Relaxed point defects in Sc2TiO5 (Cmc21)

Each is one defect in a periodic cell, named by the atoms that it adds and removes. Nearby atoms may have rearranged, and its site needn't be the most stable one. Unless it was free, the lattice is the bulk crystal's, which may come from another functional.

Sc in place of one O atom (O49Sc21Ti10, charge +1), loosely relaxed in r2SCAN:
80
Lattice="0 -10.1398 0 0 0 10.2431 -9.6104 -5.0699 0" pbc="T T T"
Sc -7.683 -8.765 0.012
Sc -3.842 -8.807 0.014
Sc -5.768 -3.738 0.018
Sc -1.929 -3.693 0.012
Sc -0.002 -8.783 0.085
Ti -7.688 -11.51 1.241
Ti -1.918 -6.44 1.238
Ti -3.85 -11.552 1.268
Ti -9.608 -6.466 1.277
Ti -5.759 -6.483 1.271
O -5.796 -12.06 1.359
O -7.695 -6.979 1.366
O -3.815 -6.989 1.359
O 0 -6.977 1.369
O -1.916 -1.907 1.365
O -7.679 -9.796 1.874
O -3.824 -9.815 1.876
O -0.002 -9.772 1.902
O -5.785 -4.746 1.88
O -1.931 -4.727 1.873
O -7.705 -12.484 3.141
O -5.769 -7.447 3.105
O -1.908 -7.415 3.144
O -3.844 -2.376 3.101
O 0.001 -2.306 3.128
Sc -7.703 -8.204 3.205
Sc -3.851 -8.234 3.191
Sc -0.001 -8.181 3.18
Sc -5.762 -3.161 3.193
Sc -1.91 -3.13 3.203
O -9.591 -14.576 4.682
O -7.817 -9.607 4.675
O -3.864 -9.622 4.657
O -5.753 -4.555 4.661
O -1.808 -4.532 4.669
O -5.74 -12.2 5.038
O -3.868 -7.131 5.044
Sc -2.034 -6.468 5.049
Sc -7.574 -11.546 5.056
Sc -3.851 -11.548 5.107
O -7.694 -7.069 5.053
Sc -5.758 -6.48 5.107
Sc -9.608 -6.405 5.116
O -1.912 -1.994 5.051
O 0 -6.846 5.3
Ti -3.844 -8.828 6.394
Ti -0.007 -8.763 6.429
Ti -7.624 -8.664 6.351
Ti -5.771 -3.765 6.396
Ti -1.986 -3.586 6.351
O -7.682 -13.35 6.522
O -5.707 -8.251 6.488
O -1.911 -8.282 6.529
O -0.002 -3.273 6.537
O -3.907 -3.164 6.471
Sc -9.606 -10.436 6.856
O -7.553 -10.586 6.997
O -3.836 -10.557 6.991
O -5.777 -5.493 6.993
O -2.057 -5.502 6.995
O -0.009 -0.365 7.016
O -5.726 -12.981 8.277
Sc -7.565 -12.15 8.335
Sc -3.851 -12.132 8.332
O -3.878 -7.9 8.28
O -7.687 -7.826 8.256
Sc -5.758 -7.066 8.339
Sc -2.042 -7.07 8.33
O -1.923 -2.757 8.255
Sc 0.001 -1.949 8.361
O -7.733 -10.703 9.77
O -3.878 -10.733 9.79
O -5.729 -5.664 9.794
O -9.606 -5.626 9.809
O -1.869 -5.63 9.77
O -7.711 -13.231 10.147
O -1.9 -8.159 10.146
O -5.763 -8.159 10.235
O -3.849 -3.087 10.234
O 0 -3.064 10.209

Sc in place of one O atom (O49Sc21Ti10, charge +3), loosely relaxed in r2SCAN:
80
Lattice="0 -10.1398 0 0 0 10.2431 -9.6104 -5.0699 0" pbc="T T T"
O -7.704 -13.172 0.003
O -5.758 -8.146 0.003
O -1.908 -8.097 0.005
Sc -5.76 -3.718 0.048
O -3.852 -3.076 0.001
Sc -3.851 -8.789 0.051
Sc -7.655 -8.738 0.075
Sc -1.954 -3.666 0.074
Ti -7.659 -11.534 1.292
Ti -3.834 -11.52 1.297
Ti -5.78 -6.45 1.296
Ti -1.955 -6.461 1.286
O -5.76 -12.027 1.374
O -7.755 -7 1.371
O -3.851 -6.958 1.377
O -1.855 -1.93 1.374
Ti -0.002 -1.258 1.436
O -7.702 -9.774 1.864
O -3.805 -9.79 1.91
O -0.011 -9.691 1.927
O -5.807 -4.722 1.911
O -1.896 -4.702 1.864
O -7.727 -12.401 3.097
O -5.786 -7.417 3.147
O -1.887 -7.331 3.098
O -3.828 -2.347 3.146
Sc -7.688 -8.228 3.227
Sc -3.834 -8.181 3.222
Sc -1.921 -3.156 3.227
Sc -5.774 -3.113 3.225
O 0 -2.31 3.198
Sc -0.002 -8.137 3.252
O -9.608 -14.658 4.679
O -7.584 -9.615 4.71
O -3.79 -9.607 4.672
O -5.819 -4.538 4.673
O -2.03 -4.544 4.71
O -5.779 -12.173 5.098
Sc -3.86 -11.541 5.123
O -3.83 -7.102 5.101
O 0.001 -7.098 5.113
Sc -5.75 -6.473 5.122
Sc -7.69 -11.536 5.166
O -7.71 -7.134 5.17
Sc -1.919 -6.465 5.165
O -1.9 -2.063 5.168
Sc 0.001 -1.36 5.152
Ti -3.833 -8.827 6.389
Ti -7.613 -8.716 6.363
Ti 0 -8.749 6.384
Ti -5.776 -3.76 6.391
Ti -1.998 -3.645 6.363
O -7.684 -13.338 6.522
O -5.746 -8.302 6.492
O -1.923 -8.268 6.521
O -3.864 -3.23 6.493
O 0 -3.326 6.675
O -3.867 -10.55 6.999
O -5.745 -5.483 6.999
O -0.002 -0.342 7.009
O -7.944 -10.524 7.086
O -1.666 -5.453 7.084
O -7.658 -7.826 8.233
O -1.949 -2.755 8.233
O -5.738 -12.956 8.282
O -3.87 -7.885 8.283
O 0.001 -7.724 8.262
Sc -2.004 -7.141 8.349
Sc -9.608 -6.948 8.328
Sc -7.604 -12.212 8.351
Sc -3.848 -12.116 8.357
Sc -5.759 -7.047 8.358
Sc 0.001 -4.964 8.362
O -8.026 -10.682 9.714
O -1.588 -5.61 9.711
O -3.831 -10.717 9.821
O -5.775 -5.647 9.821
O 0.001 -3.411 9.786
O -9.607 -5.699 9.901
Sc 0 -8.777 10.224

Sc in place of one O atom (O49Sc21Ti10, charge +5), loosely relaxed in r2SCAN:
80
Lattice="0 -10.1398 0 0 0 10.2431 -9.6104 -5.0699 0" pbc="T T T"
Sc -3.838 -8.783 0.028
O -5.744 -8.132 0.016
Sc -5.771 -3.713 0.027
O -3.865 -3.059 0.015
O -7.77 -13.13 0.089
Sc -7.645 -8.728 0.06
O -1.841 -8.06 0.089
Sc -1.963 -3.658 0.058
O -5.705 -11.949 1.349
Ti -7.456 -11.493 1.282
Ti -3.732 -11.486 1.295
Ti -5.88 -6.42 1.295
Ti -2.151 -6.423 1.282
O -7.774 -7.003 1.388
O -3.904 -6.878 1.35
O -1.839 -1.933 1.387
Ti -0.001 -1.268 1.486
O -7.613 -9.765 1.865
O -3.762 -9.761 1.898
O 0 -9.657 1.851
O -5.844 -4.694 1.898
O -2.002 -4.694 1.863
O -7.816 -12.394 2.943
O -1.794 -7.322 2.943
O -5.774 -7.415 3.134
O -3.839 -2.341 3.134
Sc -3.841 -8.187 3.233
Sc -5.769 -3.118 3.232
O -0.002 -2.314 3.212
Sc 0 -8.268 3.328
Sc -7.671 -8.233 3.251
Sc -1.942 -3.162 3.251
O -7.586 -9.619 4.72
O -3.78 -9.599 4.669
O 0.001 -9.65 4.708
O -5.832 -4.531 4.667
O -2.027 -4.547 4.72
O -9.609 -12.218 5.095
O -5.818 -12.166 5.055
Sc -3.888 -11.534 5.122
O -3.79 -7.093 5.054
Sc -5.723 -6.467 5.121
Sc -7.716 -11.523 5.196
O -7.688 -7.139 5.178
Sc -1.891 -6.451 5.197
O -1.924 -2.07 5.178
Sc -0.001 -1.419 5.197
Ti -9.609 -13.843 6.418
Ti -3.817 -8.83 6.391
Ti -7.587 -8.703 6.366
Ti -5.791 -3.767 6.39
Ti -2.025 -3.634 6.367
O -7.693 -13.337 6.534
O -5.72 -8.283 6.491
O -1.914 -8.267 6.533
O -3.89 -3.212 6.491
O 0 -3.311 6.655
O -3.883 -10.544 6.997
O -5.727 -5.479 6.997
O -0.002 -0.35 7.049
O -7.96 -10.534 7.091
O -1.652 -5.463 7.091
O -7.65 -7.856 8.234
O -1.961 -2.786 8.234
O -5.759 -12.947 8.307
O -9.608 -12.836 8.268
O -3.849 -7.874 8.308
Sc 0 -1.918 8.32
Sc -7.613 -12.198 8.358
Sc -3.857 -12.112 8.356
Sc -1.994 -7.127 8.356
Sc -5.752 -7.044 8.358
Sc -0.001 -4.957 8.353
O -8.011 -10.682 9.741
O -1.599 -5.613 9.741
O -3.734 -10.703 9.818
O -9.609 -8.504 9.792
O -5.877 -5.634 9.819
O -0.001 -0.718 9.916
Sc 0 -8.91 10.093

Sc in place of one O atom (O49Sc21Ti10, charge +2, atomic moments summing to 0.9 μB), loosely relaxed in r2SCAN:
80
Lattice="0 -10.1398 0 0 0 10.2431 -9.6104 -5.0699 0" pbc="T T T"
Sc -7.68 -8.765 0.012
Sc -3.848 -8.804 0.023
Sc -5.763 -3.733 0.023
Sc -1.931 -3.694 0.012
Sc -0.001 -8.792 0.09
Ti -7.685 -11.508 1.241
Ti -1.921 -6.44 1.241
Ti -3.847 -11.548 1.27
Ti -9.607 -6.472 1.262
Ti -5.761 -6.479 1.27
O -5.792 -12.059 1.362
O -7.698 -6.982 1.367
O -3.818 -6.989 1.363
O 0 -6.979 1.366
O -1.911 -1.911 1.366
O -7.687 -9.795 1.877
O -3.83 -9.813 1.881
O -0.002 -9.78 1.899
O -5.779 -4.744 1.881
O -1.921 -4.727 1.877
O -7.701 -12.486 3.141
O -5.776 -7.438 3.116
O -1.911 -7.417 3.144
O -3.836 -2.366 3.115
O -0.001 -2.305 3.14
Sc -7.703 -8.205 3.198
Sc -3.858 -8.232 3.189
Sc -0.001 -8.183 3.163
Sc -5.754 -3.161 3.189
Sc -1.911 -3.135 3.196
O -9.607 -14.563 4.681
O -7.772 -9.601 4.683
O -3.838 -9.612 4.666
O -5.776 -4.544 4.665
O -1.856 -4.528 4.682
Sc -7.565 -11.546 5.026
Sc -2.042 -6.473 5.025
O -5.736 -12.198 5.056
Sc -3.852 -11.535 5.1
O -7.705 -7.078 5.093
O -3.873 -7.126 5.057
Sc -5.759 -6.467 5.097
Sc -9.609 -6.39 5.082
O -1.905 -2.007 5.094
O -9.609 -11.902 5.291
Ti -7.575 -8.648 6.348
Ti -2.036 -3.575 6.348
Ti -3.821 -8.83 6.401
Ti -0.002 -8.777 6.427
Ti -5.792 -3.765 6.4
O -7.694 -13.351 6.532
O -1.911 -8.278 6.533
O -5.709 -8.249 6.475
O -3.899 -3.178 6.472
O -0.005 -3.347 6.552
Sc -9.604 -10.489 6.824
O -7.593 -10.575 7
O -3.838 -10.553 6.993
O -5.774 -5.486 6.993
O -2.01 -5.495 7.001
O -0.003 -0.373 7.001
O -7.682 -7.83 8.24
O -1.927 -2.759 8.24
O -5.723 -12.97 8.267
Sc -3.848 -12.121 8.345
O -3.883 -7.897 8.267
Sc -5.761 -7.053 8.346
Sc -2.048 -7.076 8.349
Sc -9.609 -7.029 8.35
Sc -7.559 -12.151 8.35
O -7.716 -10.703 9.773
O -3.873 -10.727 9.797
O -5.73 -5.658 9.797
O -9.604 -5.633 9.801
O -1.892 -5.633 9.775
O -7.712 -13.232 10.139
O -1.899 -8.162 10.137
O -5.764 -8.151 10.231
O -3.847 -3.081 10.232
O 0 -3.065 10.196

Sc in place of one O atom (O49Sc21Ti10, charge +4, atomic moments summing to 0.6 μB), loosely relaxed in r2SCAN:
80
Lattice="0 -10.1398 0 0 0 10.2431 -9.6104 -5.0699 0" pbc="T T T"
O -7.73 -13.156 0.04
Sc -3.845 -8.786 0.038
O -5.751 -8.138 0.007
O -1.882 -8.084 0.041
Sc -5.766 -3.714 0.036
O -3.859 -3.068 0.005
Sc -7.65 -8.732 0.066
Sc -1.96 -3.661 0.066
Ti -7.565 -11.514 1.295
Ti -3.792 -11.504 1.296
Ti -5.824 -6.434 1.295
Ti -2.047 -6.444 1.292
O -5.746 -11.995 1.363
O -7.761 -6.997 1.378
O -3.866 -6.924 1.365
O -1.852 -1.927 1.379
Ti -0.003 -1.266 1.454
O -7.654 -9.769 1.864
O -3.79 -9.778 1.904
O -0.006 -9.676 1.889
O -5.82 -4.708 1.903
O -1.953 -4.7 1.863
O -7.759 -12.404 3.04
O -1.854 -7.334 3.04
O -5.779 -7.413 3.139
O -3.834 -2.343 3.139
Sc -7.677 -8.227 3.239
Sc -3.839 -8.186 3.228
Sc -1.934 -3.156 3.238
Sc -5.771 -3.117 3.23
O -0.001 -2.311 3.2
Sc -0.001 -8.202 3.294
O -9.608 -14.684 4.69
O -7.58 -9.618 4.712
O -3.783 -9.603 4.672
O -5.826 -4.535 4.671
O -2.032 -4.547 4.712
O -9.609 -12.193 5.104
O -5.793 -12.171 5.081
Sc -3.87 -11.536 5.124
O -3.814 -7.099 5.081
Sc -5.739 -6.47 5.122
Sc -7.699 -11.531 5.178
O -7.7 -7.138 5.171
Sc -9.609 -6.457 5.174
Sc -1.908 -6.459 5.178
O -1.91 -2.067 5.169
Ti -9.609 -13.832 6.403
Ti -3.825 -8.828 6.391
Ti -7.603 -8.712 6.362
Ti -5.783 -3.762 6.392
Ti -2.008 -3.64 6.362
O -7.689 -13.336 6.527
O -5.735 -8.295 6.492
O -1.917 -8.266 6.526
O -3.874 -3.223 6.492
O 0 -3.31 6.658
O -3.873 -10.547 6.999
O -5.736 -5.481 6.999
O -0.002 -0.348 7.027
O -7.958 -10.529 7.086
O -1.652 -5.458 7.085
O -7.656 -7.846 8.233
O -1.952 -2.776 8.234
O -5.747 -12.95 8.291
O -9.609 -12.82 8.268
O -3.861 -7.878 8.292
Sc -9.609 -6.968 8.324
Sc -7.609 -12.204 8.355
Sc -3.85 -12.116 8.355
Sc -1.999 -7.134 8.352
Sc -5.758 -7.048 8.356
Sc 0.001 -4.947 8.362
O -8.026 -10.68 9.725
O -1.586 -5.61 9.723
O -3.79 -10.711 9.82
O -5.82 -5.641 9.819
O 0 -3.407 9.804
O -9.609 -5.733 9.903
Sc 0 -8.841 10.159

Ti in place of one O atom (O49Sc20Ti11, charge +2), loosely relaxed in r2SCAN:
80
Lattice="0 -10.1398 0 0 0 10.2431 -9.6104 -5.0699 0" pbc="T T T"
Sc -7.644 -8.743 0.017
Sc -3.845 -8.718 -0.001
Sc -5.756 -3.661 0.01
Sc -1.902 -3.662 0.007
Sc -9.566 -13.818 0.056
O -5.766 -11.987 1.341
Ti -7.675 -11.481 1.264
Ti -3.846 -11.472 1.262
O -3.738 -6.971 1.332
O -0.057 -7.004 1.341
O -7.664 -6.909 1.342
Ti -5.74 -6.408 1.263
Ti -0.012 -1.406 1.286
Ti -1.9 -6.305 1.434
O -1.923 -1.878 1.365
O -9.54 -14.861 1.807
O -7.676 -9.757 1.879
O -3.779 -9.733 1.861
O -5.71 -4.674 1.876
O -1.895 -4.609 1.936
O -7.679 -12.448 3.1
O -5.712 -7.363 3.106
O -9.591 -7.345 3.064
O -3.848 -2.232 3.149
Sc -9.582 -13.263 3.207
Sc -3.821 -8.193 3.23
Sc -7.636 -8.146 3.191
O -1.903 -7.365 3.158
Sc -5.749 -3.083 3.217
Sc -1.938 -3.015 3.227
O -9.604 -14.678 4.618
O -7.688 -9.568 4.631
O -1.948 -4.48 4.636
O -3.915 -9.567 4.729
O -5.717 -4.48 4.664
O -9.588 -12.159 5.049
O -5.749 -12.116 5.114
Sc -7.669 -11.491 5.103
Sc -3.816 -11.491 5.144
O -7.647 -7.062 5.056
O -3.786 -7.07 5.124
Sc -9.566 -6.451 5.09
Sc -5.733 -6.409 5.117
Sc -1.87 -6.388 5.125
O -1.891 -1.986 5.063
Ti -9.538 -13.775 6.339
Ti -1.905 -3.637 6.34
Ti -7.644 -8.775 6.352
Ti -3.827 -8.648 6.405
Ti -5.757 -3.664 6.401
O -7.675 -13.301 6.548
O -9.573 -8.254 6.455
O -5.753 -8.241 6.484
O -3.811 -3.116 6.494
O -1.883 -8.253 6.635
O -7.628 -10.5 6.97
O -5.775 -5.411 6.987
O -1.844 -5.376 6.956
O -0.15 -0.468 6.98
O -3.303 -10.442 7.138
Ti -1.57 -9.789 8.062
O -3.876 -7.675 8.233
O -5.737 -12.836 8.253
Sc -7.644 -12.061 8.32
O -7.647 -7.863 8.254
Sc -9.537 -7.16 8.31
Sc -5.785 -6.976 8.322
Sc -1.98 -6.843 8.315
O -1.885 -2.765 8.262
Sc -3.817 -12.132 8.355
O -1.872 -8.482 9.638
O -0.351 -0.491 9.572
O -7.732 -10.669 9.794
O -3.836 -10.664 9.772
O -5.757 -5.59 9.794
O -1.872 -5.656 9.902
O -7.686 -13.18 10.144
O -9.577 -8.064 10.233
O -5.742 -8.094 10.223
O -3.819 -3.044 10.211

Ti in place of one O atom (O49Sc20Ti11, charge +4), loosely relaxed in r2SCAN:
80
Lattice="0 -10.1398 0 0 0 10.2431 -9.6104 -5.0699 0" pbc="T T T"
Sc -3.84 -8.744 0.015
O -3.8 -2.998 0.019
Ti -3.915 -11.582 1.204
Ti -7.691 -11.491 1.24
Ti -9.54 -6.593 1.231
Ti -1.924 -6.465 1.223
Ti -5.753 -6.409 1.238
O -3.83 -6.964 1.348
O -0.004 -7.025 1.337
O -5.779 -11.991 1.35
O -7.662 -6.923 1.354
O -1.915 -1.714 1.603
O -7.684 -9.765 1.842
O -5.748 -4.679 1.844
O -1.879 -4.718 1.808
O -3.485 -9.763 1.947
O -7.691 -12.454 3.109
O -9.568 -7.435 3.082
O -5.762 -7.36 3.115
O -1.921 -7.322 3.119
O -3.863 -2.28 3.091
Sc -9.604 -13.155 3.18
Ti -2.024 -10.417 3.216
Sc -7.654 -8.201 3.198
Sc -3.872 -8.061 3.195
Sc -1.917 -3.25 3.177
Sc -5.776 -3.108 3.195
O -0.504 -9.731 4.246
O -3.426 -9.628 4.507
O -1.922 -1.72 4.644
O -7.736 -9.592 4.662
O -5.737 -4.504 4.662
O -1.918 -4.477 4.747
O -9.609 -12.277 5.086
O -5.784 -12.147 5.075
Sc -7.685 -11.524 5.119
O -7.668 -7.081 5.067
O -3.838 -7.129 5.092
Sc -9.556 -6.467 5.103
Sc -1.922 -6.458 5.128
Sc -5.768 -6.44 5.118
Sc -3.901 -11.55 5.159
Ti -7.695 -8.774 6.367
Ti -3.828 -8.731 6.412
O -5.761 -8.287 6.446
Ti -5.756 -3.722 6.381
O -0.065 -3.093 6.449
O -7.681 -13.343 6.477
Ti -0.01 -8.667 6.498
O -1.915 -8.219 6.512
Ti -1.907 -3.772 6.499
O -3.769 -3.123 6.452
O -3.888 -10.481 6.939
O -9.578 -5.378 6.886
O -7.719 -10.501 6.984
O -1.893 -5.465 7.037
O -5.733 -5.44 6.992
O -9.597 -12.902 8.216
O -5.715 -12.88 8.23
O -3.855 -7.872 8.203
O -7.721 -7.797 8.228
Sc -7.616 -12.079 8.312
Sc -3.838 -12.041 8.312
Sc -1.962 -7.053 8.335
Sc -5.786 -7.037 8.313
Sc -9.598 -6.939 8.312
O -1.909 -2.705 8.268
O -1.963 -5.629 9.748
O -7.731 -10.69 9.765
O -3.972 -10.666 9.811
O -5.721 -5.623 9.763
O -9.545 -5.574 9.88
Sc -9.6 -13.778 10.183
O -7.671 -13.195 10.179
Sc -7.668 -8.765 10.207
O -5.761 -8.13 10.196
O -1.922 -8.113 10.16
Sc -5.764 -3.697 10.213
Sc -1.92 -3.74 10.185
O -0.033 -3.009 10.228

Ti in place of one O atom (O49Sc20Ti11, charge +6), loosely relaxed in r2SCAN:
80
Lattice="0 -10.1398 0 0 0 10.2431 -9.6104 -5.0699 0" pbc="T T T"
Sc -3.837 -8.823 0.007
Sc -7.667 -8.726 0.038
Sc -5.741 -3.765 0.02
Sc -9.57 -13.865 0.1
Ti -3.844 -11.543 1.239
Ti -5.732 -6.49 1.245
Ti -1.917 -6.447 1.234
Ti -0.001 -1.422 1.219
O -9.585 -12.048 1.34
Ti -7.64 -11.503 1.27
O -7.694 -6.974 1.348
O -1.915 -1.937 1.344
O -5.756 -12.069 1.368
O -3.797 -7.012 1.358
O -7.734 -9.795 1.904
O -3.821 -9.825 1.858
O -0.001 -9.789 1.902
O -5.745 -4.745 1.854
O -1.887 -4.74 1.859
Sc -9.59 -13.252 3.084
O -7.66 -12.482 3.095
Sc -7.686 -8.168 3.138
O -5.781 -7.399 3.111
O -1.893 -7.442 3.144
O -9.608 -7.347 3.124
Sc -1.913 -3.143 3.145
Sc -3.877 -8.259 3.162
Sc -5.717 -3.221 3.16
O -3.827 -2.362 3.163
O -7.357 -9.476 4.647
O -3.873 -9.655 4.652
O -5.739 -4.576 4.657
O -2.049 -4.508 4.662
O -9.39 -14.374 4.786
Sc -7.464 -11.369 4.787
Sc -2.094 -6.454 4.933
Sc -9.575 -6.244 4.899
Sc -3.841 -11.567 5.078
O -3.89 -7.155 5.063
Sc -5.774 -6.494 5.067
O -5.794 -12.287 5.218
O -7.786 -7.085 5.224
O -1.8 -2.028 5.176
O -9.531 -11.731 5.252
Ti -7.538 -8.641 6.349
Ti -1.896 -3.589 6.293
Ti -3.901 -8.882 6.371
Ti -5.473 -3.833 6.367
O -9.555 -8.833 6.54
Ti -0.261 -8.847 6.493
O -5.737 -8.282 6.492
O -1.978 -8.31 6.453
O -3.747 -3.264 6.464
Ti -9.544 -10.767 6.808
O -7.667 -10.623 6.909
O -3.868 -10.592 6.967
O -5.706 -5.521 6.97
O -1.791 -5.548 6.962
O -0.119 -0.414 6.956
O -9.449 -12.498 7.868
O -5.761 -13.02 8.09
O -7.693 -7.853 8.186
O -3.884 -7.908 8.233
O -1.865 -2.783 8.164
Sc -3.799 -12.134 8.341
Sc -5.755 -7.053 8.363
Sc -2.098 -7.085 8.397
Sc -9.593 -7.028 8.379
Sc -7.437 -12.031 8.477
O -3.874 -10.744 9.769
O -7.555 -10.647 9.796
O -5.734 -5.663 9.781
O -9.567 -5.617 9.772
O -1.937 -5.65 9.756
O -7.674 -13.188 10.136
O -1.862 -8.189 10.091
O -9.608 -8.118 10.185
O -5.749 -8.144 10.225
Sc -1.925 -3.71 10.232
O -3.843 -3.095 10.151

Ti in place of one O atom (O49Sc20Ti11, charge +3, atomic moments summing to 0.6 μB), loosely relaxed in r2SCAN:
80
Lattice="0 -10.1398 0 0 0 10.2431 -9.6104 -5.0699 0" pbc="T T T"
Sc -7.643 -8.738 0.02
Sc -3.842 -8.712 0.004
Sc -5.757 -3.664 0.009
Sc -1.903 -3.66 0.007
Sc -9.557 -13.834 0.079
O -5.766 -11.984 1.332
Ti -7.674 -11.474 1.266
Ti -3.84 -11.472 1.258
O -3.73 -6.973 1.33
O -0.058 -7.009 1.338
O -7.663 -6.909 1.349
Ti -5.74 -6.403 1.265
Ti -0.013 -1.424 1.307
Ti -1.897 -6.301 1.435
O -1.923 -1.879 1.367
O -9.553 -14.869 1.816
O -7.681 -9.758 1.882
O -3.786 -9.734 1.857
O -5.715 -4.672 1.878
O -1.894 -4.607 1.935
O -7.685 -12.442 3.1
O -5.704 -7.36 3.112
O -9.592 -7.344 3.073
O -3.854 -2.228 3.143
Sc -9.58 -13.261 3.197
Sc -3.818 -8.193 3.22
Sc -7.628 -8.144 3.195
O -1.899 -7.361 3.16
Sc -5.754 -3.078 3.209
Sc -1.946 -3.015 3.226
O -9.556 -14.681 4.619
O -7.687 -9.565 4.634
O -1.942 -4.475 4.635
O -3.921 -9.569 4.729
O -5.724 -4.477 4.669
O -9.593 -12.171 5.069
O -5.756 -12.123 5.119
Sc -7.669 -11.486 5.1
Sc -3.823 -11.498 5.136
O -7.646 -7.061 5.066
O -3.777 -7.082 5.141
Sc -9.57 -6.458 5.095
Sc -5.73 -6.413 5.115
Sc -1.873 -6.38 5.108
O -1.897 -1.99 5.067
Ti -9.526 -13.777 6.299
Ti -1.898 -3.633 6.339
Ti -7.645 -8.771 6.351
Ti -3.842 -8.662 6.388
Ti -5.737 -3.671 6.389
O -9.576 -8.248 6.456
O -5.746 -8.247 6.482
O -3.814 -3.123 6.49
O -7.69 -13.308 6.571
O -1.864 -8.268 6.668
O -1.859 -5.377 6.949
O -7.637 -10.496 6.966
O -5.759 -5.406 6.987
O -0.217 -0.452 6.978
O -3.325 -10.431 7.129
Ti -1.603 -9.818 8.115
O -5.73 -12.834 8.246
O -3.885 -7.681 8.226
Sc -7.602 -12.037 8.321
O -7.65 -7.86 8.251
Sc -9.539 -7.158 8.313
Sc -5.79 -6.974 8.326
Sc -2.027 -6.822 8.31
O -1.884 -2.767 8.258
Sc -3.813 -12.134 8.354
O -1.848 -8.475 9.606
O -0.362 -0.488 9.567
O -7.724 -10.666 9.796
O -3.769 -10.656 9.762
O -5.752 -5.593 9.797
O -1.868 -5.656 9.899
O -7.694 -13.185 10.119
O -9.577 -8.055 10.235
O -5.737 -8.097 10.224
O -3.821 -3.038 10.208

Ti in place of one O atom (O49Sc20Ti11, charge +5, atomic moments summing to 0.9 μB), loosely relaxed in r2SCAN:
80
Lattice="0 -10.1398 0 0 0 10.2431 -9.6104 -5.0699 0" pbc="T T T"
Sc -7.671 -8.751 0.005
Sc -3.875 -8.724 0.013
Sc -1.92 -3.686 0.004
O -0.007 -2.975 0.036
Ti -3.933 -11.562 1.14
Ti -1.967 -6.429 1.243
Ti -7.661 -11.489 1.267
Ti -9.545 -6.586 1.313
Ti -5.764 -6.383 1.286
O -5.776 -12.011 1.362
O -0.002 -6.995 1.361
O -7.682 -6.906 1.421
O -3.841 -6.922 1.363
O -1.927 -1.819 1.506
O -1.954 -4.696 1.844
O -7.644 -9.77 1.868
O -3.661 -9.7 1.876
O -5.733 -4.656 1.881
O -0.494 -9.924 2.456
Ti -2.283 -10.547 3.007
O -7.686 -12.464 3.137
Sc -0.01 -8.042 3.111
O -9.568 -7.574 3.109
O -5.751 -7.344 3.142
O -1.914 -7.272 3.149
O -3.818 -2.161 3.121
Sc -7.62 -8.244 3.225
Sc -3.866 -8.053 3.208
Sc -1.918 -3.263 3.222
Sc -5.74 -3.074 3.223
O -3.408 -9.65 4.445
O -1.883 -1.592 4.623
O -7.74 -9.626 4.704
O -5.716 -4.487 4.685
O -1.873 -4.483 4.797
O -5.781 -12.134 5.112
O -0.002 -7.442 5.089
O -7.647 -7.097 5.076
O -3.82 -7.147 5.135
Sc -9.558 -6.638 5.126
Sc -5.752 -6.428 5.135
Sc -7.692 -11.567 5.152
Sc -3.88 -11.519 5.201
Sc -1.905 -6.495 5.163
Ti -7.652 -8.799 6.403
Ti -5.737 -3.716 6.413
Ti -3.82 -8.7 6.479
O -5.763 -8.292 6.486
O -3.738 -3.123 6.465
O -0.059 -3.094 6.462
O -7.667 -13.338 6.559
O -1.899 -8.225 6.587
Ti -1.908 -3.803 6.557
Ti -9.578 -13.7 6.655
O -9.601 -5.361 6.764
O -7.737 -10.518 7.014
O -3.876 -10.456 6.951
O -5.723 -5.434 7.01
O -1.889 -5.496 7.067
O -5.697 -12.872 8.243
O -3.868 -7.838 8.228
O -9.584 -12.861 8.328
Sc -3.817 -12.049 8.317
O -7.739 -7.781 8.251
Sc -5.813 -7.013 8.346
O -1.871 -2.707 8.294
Sc -7.572 -12.053 8.368
Sc -1.973 -7.034 8.402
Sc -9.593 -6.912 8.365
O -7.699 -10.674 9.804
O -3.924 -10.641 9.754
O -5.78 -5.617 9.798
O -1.921 -5.593 9.785
O -9.572 -5.555 9.958
Sc -9.603 -13.746 10.234
O -7.675 -13.191 10.218
O -5.78 -8.098 10.225
O -1.932 -8.107 10.215
Sc -5.762 -3.7 10.231
O -3.822 -3.003 10.215
